Relaxed structures from a DFT study of an O vacancy in a stack of amorphous HfO2 between TiN(111) electrodes with 5.2 more O per nm²

They can include metastable forms and reference structures, such as a clean host or a free molecule. Learned potentials proposed many of the starting structures, and made any amorphous part.

A periodic cell (Hf53N45O117Ti60), relaxed in r2SCAN:
275
Lattice="10.79 0 0 0.415 10.782 0 -0.3295 0.1799 26.0816" pbc="T T T"
Ti 8.013 1.778 0.042
Ti 8.883 4.644 0.007
Ti 7.583 9.743 0.045
Ti 5.886 3.942 0.076
Ti 6.691 6.793 0.059
Ti 4.723 8.969 0.059
N 8.445 0.106 1.132
N 0.519 0.815 1.126
N 3.399 1.526 1.111
N 6.319 2.24 1.125
N 9.231 2.987 1.149
N 1.335 3.705 1.087
N 4.212 4.437 1.092
N 7.174 5.117 1.131
N 10.067 5.861 1.13
N 2.188 6.587 1.089
N 7.976 8.016 1.125
N 10.888 8.719 1.086
N 3.007 9.482 1.088
N 5.073 7.297 1.171
N 5.937 10.188 1.159
Ti 6.74 0.593 2.335
Ti 9.654 1.296 2.302
Ti 1.75 2.016 2.304
Ti 4.662 2.738 2.305
Ti 7.562 3.453 2.33
Ti 10.475 4.19 2.312
Ti 2.59 4.905 2.283
Ti 5.475 5.616 2.313
Ti 8.403 6.331 2.316
Ti 0.517 7.064 2.278
Ti 3.423 7.77 2.299
Ti 6.336 8.491 2.337
Ti 9.249 9.21 2.317
Ti 1.353 9.938 2.308
Ti 4.251 10.656 2.308
N 2.176 0.35 3.569
N 5.077 1.063 3.585
N 7.99 1.784 3.586
N 0.1 2.502 3.569
N 2.995 3.215 3.557
N 5.909 3.931 3.576
N 8.823 4.649 3.585
N 0.926 5.379 3.559
N 3.829 6.102 3.562
N 6.749 6.81 3.578
N 9.651 7.534 3.567
N 1.766 8.265 3.552
N 4.665 8.989 3.577
N 7.582 9.688 3.588
N 10.486 10.412 3.573
Ti 8.41 0.12 4.846
Ti 0.515 0.823 4.84
Ti 1.341 3.695 4.836
Ti 4.25 4.413 4.795
Ti 7.175 5.149 4.84
Ti 10.052 5.854 4.825
Ti 2.168 6.589 4.798
Ti 5.076 7.305 4.833
Ti 7.98 8.006 4.841
Ti 10.913 8.74 4.837
Ti 3.42 1.528 4.853
Ti 6.313 2.254 4.854
Ti 9.228 2.966 4.856
Ti 3.022 9.46 4.852
Ti 5.913 10.18 4.861
N 6.751 0.583 6.021
N 9.631 1.312 6.042
N 1.753 2.035 6.04
N 4.658 2.724 6.024
N 7.567 3.46 6.049
N 2.566 4.89 5.958
N 5.515 5.633 5.985
N 8.394 6.312 6.022
N 0.52 7.077 5.995
N 3.432 7.797 6.02
N 9.252 9.217 6.006
N 1.339 9.915 6.047
N 10.476 4.173 6.064
N 6.348 8.484 6.058
N 4.255 10.655 6.093
Ti 3.809 6.051 7.026
Ti 3.032 3.271 7.136
Ti 5.856 3.963 7.136
Ti 0.946 5.441 7.129
Ti 9.634 7.509 7.066
Ti 2.143 0.35 7.154
Ti 5.149 1.056 7.195
Ti 7.946 1.778 7.195
Ti 0.089 2.461 7.183
Ti 8.804 4.677 7.222
Ti 6.753 6.763 7.205
Ti 1.803 8.231 7.154
Ti 4.742 8.968 7.189
Ti 7.626 9.72 7.156
Ti 10.441 10.441 7.162
O 1.363 3.733 8.314
O 5.058 7.243 8.346
O 3.417 1.583 8.368
O 6.317 2.399 8.407
O 4.204 4.542 8.389
O 10.053 5.941 8.422
O 6.071 10.036 8.446
O 9.162 2.888 8.475
O 7.118 5.011 8.465
O 2.269 6.383 8.536
O 10.911 8.707 8.487
O 0.387 0.805 8.64
O 8.121 8.115 8.602
O 8.471 0.126 8.655
Hf 3.989 6.335 9.763
Hf 1.352 9.939 9.784
Hf 9.946 7.461 9.864
Hf 9.464 1.531 10.001
Hf 6.732 3.69 10.049
Hf 1.197 4.445 10.139
Hf 7.143 9.328 10.138
Hf 3.552 1.242 10.251
O 10.669 3.082 10.61
O 7.642 1.974 10.786
O 5.3 5.09 10.785
O 0.275 6.112 10.835
O 3.022 10.343 10.82
O 5.025 2.509 10.86
O 5.538 10.734 10.859
O 3.186 7.702 10.99
O 5.853 8.045 10.954
O 2.396 2.776 11.07
O 0.56 8.589 11.08
O 8.048 5.016 11.25
O 8.592 8.047 11.193
O 2.702 5.291 11.33
O 0.089 0.541 11.4
Hf 4.44 9.145 11.934
O 7.837 10.279 11.913
Hf 6.218 1.239 12.193
Hf 4.051 3.833 12.207
Hf 1.559 7.033 12.165
Hf 6.501 5.9 12.326
Hf 0.747 2.563 12.524
O 9.429 2.419 12.71
O 0.285 4.489 12.804
O 2.219 0.976 13.034
Hf 9.026 4.413 13.002
O 2.522 8.835 13.013
Hf 8.781 8.824 13.107
Hf 1.186 10.371 13.252
O 10.633 7.755 13.444
O 5.303 10.487 13.355
O 4.996 5.107 13.453
O 7.46 7.295 13.529
O 4.857 7.851 13.54
O 4.699 2.307 13.561
O 2.56 3.626 13.798
O 9.978 10.401 13.771
O 6.996 1.372 14.153
O 2.065 6.51 14.17
Hf 9.123 1.484 14.53
O 0.384 1.592 14.45
Hf 6.258 3.624 14.473
O 8.403 3.421 14.727
Hf 2.889 1.841 14.791
O 9.393 5.644 14.756
Hf 3.294 8.183 14.87
O 7.699 9.469 14.897
Hf 6.069 10.846 15.129
Hf 6.262 7.426 15.188
O 2.043 9.919 15.16
Hf 0.131 6.765 15.323
Hf 2.914 4.904 15.523
O 6.686 5.501 15.604
O 4.644 3.869 15.772
O 4.264 6.624 15.755
O 5.097 9.093 15.8
O 4.139 0.964 16.102
O 10.249 8.569 16.101
O 1.024 5.134 16.278
O 2.293 2.84 16.411
Hf 8.531 4.672 16.421
O 8.746 1.023 16.507
O 1.861 7.545 16.485
O 6.991 3.216 16.732
Hf 8.692 9.721 16.836
O 7.235 8.097 16.989
Hf 1.237 9.447 16.979
O 6.847 10.774 17.247
O 9.909 3.362 17.279
O 9.789 6.13 17.37
Hf 5.46 4.727 17.536
O 3.35 5.102 17.598
O 1.579 0.491 17.652
O 3.379 9.054 17.72
O 10.434 10.338 17.896
O 7.373 5.378 17.956
Hf 5.437 9.208 17.959
Hf 10.526 1.551 18.066
Hf 3.167 1.888 18.126
Hf 7.131 1.841 18.231
Hf 3.026 7.022 18.204
O 5.153 2.78 18.292
Hf 0.423 4.732 18.252
O 5.103 7.089 18.281
Hf 8.28 7.059 18.573
O 8.598 9.14 18.828
O 1.076 2.842 19.005
O 1.205 8.694 18.956
O 4.56 10.856 18.983
O 8.983 1.64 19.328
O 1.586 6.01 19.367
Hf 2.656 10.146 19.541
O 7.236 3.394 19.737
O 9.852 4.677 19.848
O 5.118 5.033 19.762
O 6.258 1.105 19.911
O 5.957 8.857 19.914
Hf 10.296 9.446 19.932
O 3.391 2.748 20.009
O 0.485 0.354 20.065
O 3.419 7.843 20.132
O 7.492 6.619 20.311
Hf 5.33 3.072 20.453
Hf 5.368 6.86 20.549
Hf 1.771 1.925 20.9
Hf 8.871 3.153 20.859
Hf 5.565 10.608 20.984
Hf 9.48 6.349 21.155
O 0.081 7.865 21.179
Hf 1.933 6.815 21.251
O 3.223 10.826 21.478
O -0.085 2.628 21.853
O 4.922 1.607 22.019
O 3.662 6.057 21.977
O 10.077 10.215 21.996
O 8.509 4.735 22.171
O 0.6 5.534 22.164
O 7.304 10.248 22.203
O 7.763 2.113 22.357
O 2.5 3.34 22.433
O 5.617 4.071 22.407
O 6.227 6.835 22.46
O 5.047 9.14 22.469
O 8.857 7.665 22.613
O 1.886 8.42 22.557
Hf 8.46 0.436 23.216
Hf 7.047 8.522 23.194
Hf 10.705 8.593 23.244
Hf 0.681 3.814 23.333
Hf 3.341 9.541 23.349
Hf 3.772 4.648 23.371
Hf 7.086 5.289 23.439
Hf 5.959 2.273 23.544
O 8.899 9.46 24.497
O 2.195 5.019 24.641
O 0.971 9.967 24.609
O 6.592 0.72 24.693
O 4.364 2.968 24.707
O 7.158 3.636 24.741
O 5.17 5.637 24.708
O 9.303 1.431 24.796
O 1.319 2.33 24.769
O 10.145 4.338 24.805
O 7.946 6.506 24.813
O 0.143 7.285 24.788
O 3.234 8.072 24.813
O 3.904 10.824 24.805
O 6.093 8.667 24.933
Ti 1.793 0.584 25.991
Ti 0.58 5.607 26.036
Ti 3.529 6.363 26.043
Ti 1.456 8.45 26.048
Ti 4.717 1.219 26.07
Ti 10.533 2.644 26.067
Ti 2.656 3.349 26.062
Ti 9.287 7.657 26.068
Ti 10.222 10.588 26.052

A periodic cell (Hf53N45O117Ti60), relaxed in r2SCAN:
275
Lattice="10.79 0 0 0.415 10.782 0 -0.3295 0.1799 26.0816" pbc="T T T"
Ti 8.026 1.737 0.044
Ti 8.896 4.603 0.013
Ti 5.902 3.901 0.082
Ti 6.709 6.754 0.065
Ti 4.736 8.926 0.063
Ti 7.601 9.701 0.051
N 8.463 0.065 1.136
N 0.536 0.772 1.133
N 3.418 1.483 1.115
N 6.336 2.199 1.131
N 1.351 3.663 1.092
N 4.229 4.396 1.095
N 7.19 5.076 1.138
N 10.085 5.818 1.139
N 2.205 6.545 1.097
N 7.994 7.977 1.132
N 10.906 8.676 1.091
N 3.024 9.44 1.093
N 9.25 2.943 1.154
N 5.091 7.256 1.177
N 5.954 10.147 1.161
Ti 6.761 0.549 2.341
Ti 9.673 1.25 2.311
Ti 1.767 1.97 2.308
Ti 4.68 2.694 2.308
Ti 7.582 3.408 2.331
Ti 10.494 4.146 2.319
Ti 2.607 4.862 2.288
Ti 5.493 5.574 2.32
Ti 8.419 6.29 2.321
Ti 0.535 7.022 2.289
Ti 3.44 7.728 2.305
Ti 6.354 8.448 2.342
Ti 9.267 9.169 2.326
Ti 1.373 9.895 2.317
Ti 4.269 10.611 2.315
N 2.195 0.301 3.574
N 5.098 1.019 3.588
N 8.015 1.738 3.592
N 0.124 2.451 3.575
N 3.017 3.171 3.559
N 5.931 3.886 3.576
N 8.845 4.603 3.588
N 0.95 5.333 3.564
N 3.846 6.06 3.569
N 6.766 6.77 3.583
N 9.67 7.491 3.577
N 1.783 8.219 3.564
N 4.681 8.945 3.585
N 7.6 9.647 3.595
N 10.503 10.364 3.584
Ti 1.362 3.64 4.836
Ti 4.277 4.372 4.802
Ti 7.203 5.102 4.837
Ti 10.074 5.804 4.824
Ti 2.193 6.541 4.813
Ti 5.095 7.262 4.838
Ti 8.002 7.967 4.846
Ti 8.43 0.074 4.864
Ti 0.538 0.765 4.853
Ti 3.438 1.474 4.853
Ti 6.345 2.207 4.851
Ti 9.255 2.917 4.863
Ti 10.933 8.698 4.854
Ti 3.035 9.409 4.863
Ti 5.931 10.135 4.869
N 6.777 0.545 6.03
N 1.78 1.969 6.045
N 4.683 2.671 6.012
N 7.601 3.411 6.049
N 2.589 4.847 5.965
N 5.537 5.582 5.976
N 8.421 6.279 6.031
N 0.549 7.025 5.994
N 3.443 7.73 6.05
N 9.273 9.176 6.028
N 9.661 1.256 6.067
N 10.51 4.122 6.054
N 6.369 8.447 6.06
N 1.351 9.863 6.068
N 4.265 10.613 6.1
Ti 3.06 3.231 7.123
Ti 5.873 3.907 7.124
Ti 0.955 5.381 7.126
Ti 3.858 5.961 7.076
Ti 9.689 7.467 7.074
Ti 2.143 0.289 7.176
Ti 5.173 1.016 7.192
Ti 7.978 1.732 7.222
Ti 0.13 2.422 7.183
Ti 8.852 4.626 7.205
Ti 6.741 6.721 7.176
Ti 1.802 8.199 7.187
Ti 4.734 8.92 7.176
Ti 7.641 9.685 7.165
Ti 10.461 10.391 7.219
O 1.398 3.672 8.31
O 4.268 4.418 8.331
O 5.115 7.174 8.325
O 3.424 1.525 8.355
O 6.361 2.375 8.406
O 7.158 5.009 8.409
O 10.058 5.897 8.427
O 6.041 10.034 8.438
O 9.241 2.871 8.476
O 10.909 8.592 8.546
O 2.296 6.26 8.614
O 8.076 8.13 8.641
O 8.503 0.135 8.673
O 0.428 0.677 8.724
Hf 3.923 6.732 9.852
Hf 9.741 7.39 9.878
Hf 1.396 9.761 9.94
Hf 9.595 1.581 10.046
Hf 6.783 3.761 10.008
Hf 1.33 4.581 10.064
Hf 7.016 9.349 10.114
Hf 3.588 1.456 10.252
O 0.023 3.17 10.63
O 5.352 5.329 10.709
O 2.686 8.09 10.749
O 7.713 2.034 10.752
O 5.097 2.702 10.816
O 0.255 6.141 10.799
O 5.462 8.205 10.821
O 3.018 10.612 10.824
O 5.118 0.123 10.852
O 2.502 3.023 11.098
O 8.203 5.042 11.113
O 10.902 8.655 11.15
O 8.222 7.81 11.241
O 0.141 0.551 11.441
O 2.768 5.587 11.357
O 7.822 10.277 11.828
Hf 4.307 9.409 11.985
Hf 6.288 1.365 12.125
Hf 4.157 4.131 12.117
Hf 6.739 6.09 12.138
Hf 1.328 7.151 12.194
Hf 0.829 2.767 12.582
O 9.478 2.501 12.667
O 0.304 4.661 12.892
Hf 9.049 4.466 12.976
O 2.378 8.982 12.973
Hf 8.76 8.868 13.065
O 2.292 1.186 13.163
O 4.808 2.543 13.382
O 5.211 5.339 13.369
Hf 1.184 10.62 13.372
O 5.273 10.647 13.351
O 10.469 7.674 13.456
O 4.694 8.035 13.483
O 7.351 7.444 13.592
O 2.629 3.847 13.745
O 9.973 10.45 13.728
O 6.967 1.439 14.1
O 1.964 6.63 14.174
O 0.291 1.68 14.422
Hf 6.3 3.768 14.378
Hf 9.067 1.52 14.504
O 8.389 3.466 14.699
Hf 3.226 2.102 14.762
O 9.315 5.673 14.807
Hf 3.195 8.242 14.825
O 7.811 9.613 14.873
Hf 6.136 10.82 15.12
Hf 6.126 7.36 15.172
O 1.977 9.908 15.205
Hf 0.064 6.763 15.359
Hf 2.85 4.996 15.528
O 4.588 3.854 15.636
O 4.197 6.645 15.649
O 6.633 5.475 15.659
O 5.102 9.106 15.777
O 4.251 1.008 16.088
O 10.25 8.574 16.116
O 0.973 5.115 16.279
O 2.342 2.86 16.373
Hf 8.513 4.663 16.446
O 8.774 1.03 16.492
O 1.838 7.51 16.534
O 6.973 3.2 16.727
Hf 8.699 9.723 16.832
O 7.235 8.088 16.913
Hf 1.224 9.422 17.022
O 9.885 3.359 17.292
O 6.864 10.766 17.254
O 9.764 6.132 17.392
Hf 5.462 4.683 17.53
O 3.385 5.123 17.562
O 1.57 0.48 17.661
O 3.373 9.044 17.723
Hf 5.434 9.203 17.942
O 10.423 10.327 17.922
O 7.353 5.363 17.978
Hf 10.515 1.54 18.058
Hf 3.152 1.878 18.119
Hf 7.128 1.83 18.233
Hf 3.027 7.021 18.226
O 5.107 7.094 18.235
O 5.139 2.769 18.28
Hf 0.39 4.729 18.276
Hf 8.242 7.069 18.569
O 8.58 9.129 18.831
O 1.075 2.834 18.984
O 1.204 8.681 18.997
O 4.55 10.851 18.97
O 8.975 1.628 19.327
O 1.594 5.979 19.369
Hf 2.654 10.144 19.553
O 7.226 3.377 19.744
O 5.113 5.027 19.744
O 6.243 1.096 19.906
O 9.846 4.652 19.862
O 5.945 8.842 19.9
O 3.384 2.74 19.998
Hf 10.282 9.431 19.951
O 0.479 0.347 20.076
O 3.427 7.816 20.141
O 7.48 6.613 20.317
Hf 5.321 3.059 20.457
Hf 5.365 6.845 20.557
Hf 1.767 1.916 20.9
Hf 8.862 3.124 20.874
Hf 5.562 10.59 20.985
Hf 9.462 6.329 21.153
O 0.067 7.836 21.186
Hf 1.926 6.788 21.26
O 3.225 10.815 21.48
O -0.084 2.615 21.852
O 4.921 1.589 22.017
O 3.657 6.028 21.98
O 10.072 10.185 22.003
O 8.498 4.713 22.171
O 0.598 5.509 22.169
O 7.3 10.223 22.193
O 7.768 2.083 22.36
O 2.506 3.314 22.432
O 5.618 4.044 22.403
O 6.218 6.807 22.464
O 5.041 9.114 22.463
O 8.845 7.635 22.62
O 1.882 8.397 22.553
Hf 8.457 0.407 23.232
Hf 7.039 8.5 23.188
Hf 0.689 3.788 23.342
Hf 10.701 8.56 23.255
Hf 3.778 4.619 23.376
Hf 3.337 9.511 23.36
Hf 5.962 2.243 23.549
Hf 7.083 5.264 23.453
O 8.913 9.423 24.501
O 2.202 4.985 24.645
O 0.99 9.928 24.611
O 6.613 0.68 24.683
O 4.37 2.936 24.71
O 7.168 3.598 24.74
O 5.183 5.601 24.712
O 9.322 1.394 24.798
O 1.332 2.295 24.769
O 10.154 4.299 24.812
O 7.965 6.463 24.824
O 0.154 7.246 24.79
O 3.247 8.034 24.809
O 3.921 10.787 24.809
O 6.106 8.628 24.936
Ti 1.808 0.544 25.998
Ti 0.596 5.568 26.044
Ti 3.544 6.327 26.048
Ti 4.736 1.182 26.072
Ti 10.55 2.6 26.072
Ti 2.671 3.308 26.066
Ti 9.301 7.611 26.076
Ti 1.471 8.406 26.053
Ti 10.239 10.548 26.058

A periodic cell (Hf53N45O117Ti60), relaxed in r2SCAN:
275
Lattice="10.79 0 0 0.415 10.782 0 -0.3295 0.1799 26.0816" pbc="T T T"
Ti 8.013 1.766 0.041
Ti 8.895 4.641 0.002
Ti 7.589 9.734 0.044
Ti 5.897 3.927 0.077
Ti 6.709 6.774 0.055
Ti 4.744 8.956 0.056
N 8.459 0.094 1.119
N 0.537 0.806 1.129
N 3.422 1.515 1.095
N 6.335 2.232 1.138
N 9.242 2.97 1.146
N 1.349 3.691 1.087
N 4.229 4.423 1.095
N 7.193 5.105 1.136
N 10.083 5.841 1.141
N 2.208 6.566 1.079
N 7.992 8.008 1.124
N 10.9 8.704 1.075
N 3.026 9.47 1.085
N 5.085 7.285 1.172
N 5.952 10.175 1.164
Ti 6.755 0.581 2.339
Ti 9.672 1.27 2.306
Ti 1.764 1.993 2.314
Ti 4.683 2.723 2.309
Ti 7.578 3.441 2.332
Ti 10.494 4.178 2.315
Ti 2.608 4.891 2.282
Ti 5.492 5.604 2.318
Ti 8.419 6.317 2.328
Ti 0.54 7.05 2.277
Ti 3.429 7.757 2.307
Ti 6.349 8.469 2.342
Ti 9.261 9.21 2.327
Ti 1.372 9.932 2.318
Ti 4.262 10.652 2.312
N 1.781 8.257 3.549
N 2.192 0.337 3.562
N 5.094 1.048 3.587
N 8.009 1.769 3.589
N 0.116 2.493 3.574
N 3.012 3.203 3.555
N 5.927 3.917 3.579
N 8.838 4.632 3.586
N 0.943 5.367 3.557
N 3.846 6.09 3.563
N 6.766 6.797 3.583
N 9.673 7.518 3.565
N 4.693 8.972 3.577
N 7.6 9.674 3.593
N 10.508 10.397 3.574
Ti 0.516 0.861 4.782
Ti 1.365 3.688 4.829
Ti 4.265 4.402 4.804
Ti 7.187 5.132 4.839
Ti 10.06 5.836 4.832
Ti 2.179 6.588 4.798
Ti 5.112 7.296 4.836
Ti 8.024 7.988 4.845
Ti 10.883 8.681 4.759
Ti 3.078 9.437 4.779
Ti 8.453 0.103 4.853
Ti 3.419 1.504 4.853
Ti 6.333 2.234 4.862
Ti 9.248 2.949 4.861
Ti 5.944 10.158 4.855
N 6.776 0.568 6.041
N 9.655 1.279 6.047
N 1.78 2.018 6.037
N 4.676 2.703 6.016
N 2.579 4.878 5.959
N 5.529 5.62 5.987
N 8.417 6.31 6.034
N 0.538 7.065 5.983
N 3.441 7.778 6.009
N 9.286 9.216 6.002
N 7.59 3.44 6.057
N 10.5 4.143 6.075
N 6.358 8.48 6.078
N 4.278 10.641 6.054
Ti 3.826 6.033 7.037
Ti 3.066 3.258 7.137
Ti 5.87 3.947 7.14
Ti 0.955 5.422 7.12
Ti 9.682 7.527 7.057
Ti 2.119 0.258 7.168
Ti 5.145 1.04 7.192
Ti 8 1.758 7.216
Ti 0.125 2.399 7.177
Ti 8.819 4.669 7.221
Ti 6.766 6.745 7.194
Ti 1.809 8.226 7.194
Ti 4.554 9.008 7.246
Ti 7.641 9.69 7.15
Ti 10.446 10.413 7.237
O 1.381 3.707 8.295
O 5.073 7.231 8.307
O 3.414 1.543 8.351
O 6.344 2.388 8.391
O 4.233 4.518 8.372
O 10.067 5.944 8.407
N 2.966 9.423 8.427
O 6.083 10.041 8.417
O 9.225 2.869 8.476
O 7.136 5.006 8.453
O 10.877 8.671 8.496
O 2.294 6.33 8.567
O 8.118 8.114 8.601
O 8.499 0.147 8.687
O 0.425 0.767 8.705
Hf 1.488 9.847 9.749
Hf 4.007 6.459 9.8
Hf 9.908 7.445 9.882
Hf 6.754 3.696 10.043
Hf 9.542 1.553 10.061
Hf 1.265 4.483 10.1
Hf 7.094 9.324 10.119
Hf 3.553 1.294 10.256
O 10.715 3.157 10.637
O 5.319 5.152 10.745
O 7.669 1.982 10.771
O 5.04 2.557 10.83
O 0.276 6.105 10.822
O 5.522 10.761 10.834
O 3.078 7.829 10.935
O 5.743 8.054 10.898
O 2.973 10.515 11.012
O 2.43 2.853 11.09
O 0.479 8.608 11.082
O 8.096 5.024 11.205
O 8.502 7.99 11.195
O 2.729 5.383 11.329
O 0.1 0.633 11.481
Hf 4.388 9.207 11.943
O 7.817 10.271 11.882
Hf 6.232 1.265 12.157
Hf 4.084 3.936 12.162
Hf 1.491 7.078 12.17
Hf 6.576 5.951 12.255
Hf 0.767 2.658 12.586
O 9.415 2.47 12.687
O 0.275 4.568 12.899
Hf 9.023 4.438 13.006
O 2.472 8.881 13.022
Hf 8.781 8.833 13.092
O 2.254 1.117 13.191
Hf 1.222 10.497 13.263
O 5.289 10.551 13.347
O 5.074 5.191 13.41
O 10.556 7.679 13.42
O 4.754 2.408 13.472
O 7.411 7.343 13.543
O 4.799 7.924 13.53
O 9.999 10.392 13.744
O 2.596 3.758 13.776
O 6.965 1.394 14.12
O 2.033 6.564 14.176
O 0.292 1.637 14.433
Hf 6.272 3.672 14.43
Hf 9.084 1.475 14.499
O 8.39 3.43 14.725
Hf 3.102 2.019 14.81
O 9.323 5.669 14.803
Hf 3.252 8.219 14.863
O 7.747 9.523 14.887
Hf 6.1 10.813 15.119
Hf 6.201 7.382 15.182
O 1.989 9.889 15.184
Hf 0.097 6.754 15.313
Hf 2.88 4.979 15.521
O 6.635 5.465 15.635
O 4.579 3.823 15.694
O 4.245 6.628 15.712
O 5.1 9.087 15.797
O 4.208 0.97 16.114
O 10.241 8.547 16.105
O 0.989 5.114 16.263
O 2.295 2.836 16.431
Hf 8.513 4.654 16.44
O 8.746 1.012 16.493
O 1.849 7.509 16.512
O 6.963 3.194 16.728
Hf 8.692 9.708 16.833
O 7.233 8.075 16.952
Hf 1.223 9.419 16.991
O 9.89 3.35 17.291
O 6.856 10.751 17.263
O 9.772 6.108 17.4
Hf 5.448 4.687 17.526
O 3.36 5.111 17.579
O 1.57 0.465 17.668
O 3.372 9.039 17.718
O 10.424 10.321 17.904
O 7.346 5.36 17.966
Hf 5.433 9.195 17.957
Hf 10.518 1.534 18.052
Hf 3.152 1.865 18.134
Hf 7.124 1.819 18.227
Hf 3.019 7.018 18.221
O 5.138 2.762 18.288
Hf 0.409 4.718 18.254
O 5.099 7.087 18.272
Hf 8.26 7.046 18.571
O 8.589 9.116 18.828
O 1.064 2.821 19.005
O 1.197 8.673 18.975
O 4.55 10.836 18.99
O 8.977 1.621 19.322
O 1.586 5.985 19.372
Hf 2.646 10.128 19.549
O 7.23 3.375 19.737
O 5.11 5.018 19.748
O 6.247 1.093 19.91
O 9.851 4.657 19.857
O 5.954 8.841 19.917
Hf 10.284 9.431 19.939
O 3.383 2.731 20.011
O 0.476 0.333 20.079
O 3.417 7.833 20.141
O 7.483 6.598 20.316
Hf 5.324 3.056 20.453
Hf 5.365 6.841 20.546
Hf 1.762 1.906 20.901
Hf 8.866 3.129 20.857
Hf 5.558 10.592 20.985
Hf 9.472 6.33 21.153
O 0.072 7.847 21.185
Hf 1.928 6.799 21.256
O 3.216 10.813 21.487
O -0.088 2.613 21.857
O 4.918 1.592 22.022
O 3.659 6.038 21.972
O 10.068 10.198 22.004
O 8.505 4.716 22.171
O 0.599 5.518 22.169
O 7.302 10.231 22.2
O 7.765 2.098 22.356
O 2.501 3.326 22.433
O 5.617 4.057 22.403
O 6.217 6.82 22.461
O 5.04 9.131 22.478
O 8.849 7.647 22.614
O 1.883 8.402 22.561
Hf 8.45 0.424 23.228
Hf 7.04 8.506 23.186
Hf 10.697 8.579 23.243
Hf 0.683 3.798 23.329
Hf 3.775 4.628 23.367
Hf 7.085 5.273 23.438
Hf 3.33 9.537 23.351
Hf 5.959 2.258 23.546
O 8.928 9.436 24.506
O 2.207 5.007 24.647
O 0.999 9.956 24.605
O 6.615 0.693 24.687
O 4.364 2.965 24.715
O 7.164 3.62 24.744
O 5.177 5.625 24.712
O 9.316 1.418 24.799
O 1.332 2.317 24.771
O 10.158 4.325 24.809
O 7.961 6.487 24.811
O 0.156 7.272 24.789
O 3.245 8.061 24.817
O 3.919 10.807 24.812
O 6.109 8.654 24.936
Ti 1.8 0.567 25.989
Ti 4.765 1.211 26.048
Ti 0.587 5.598 26.031
Ti 3.555 6.352 26.044
Ti 1.477 8.437 26.043
Ti 10.256 10.578 26.045
Ti 10.547 2.628 26.064
Ti 2.667 3.342 26.064
Ti 9.294 7.623 26.058
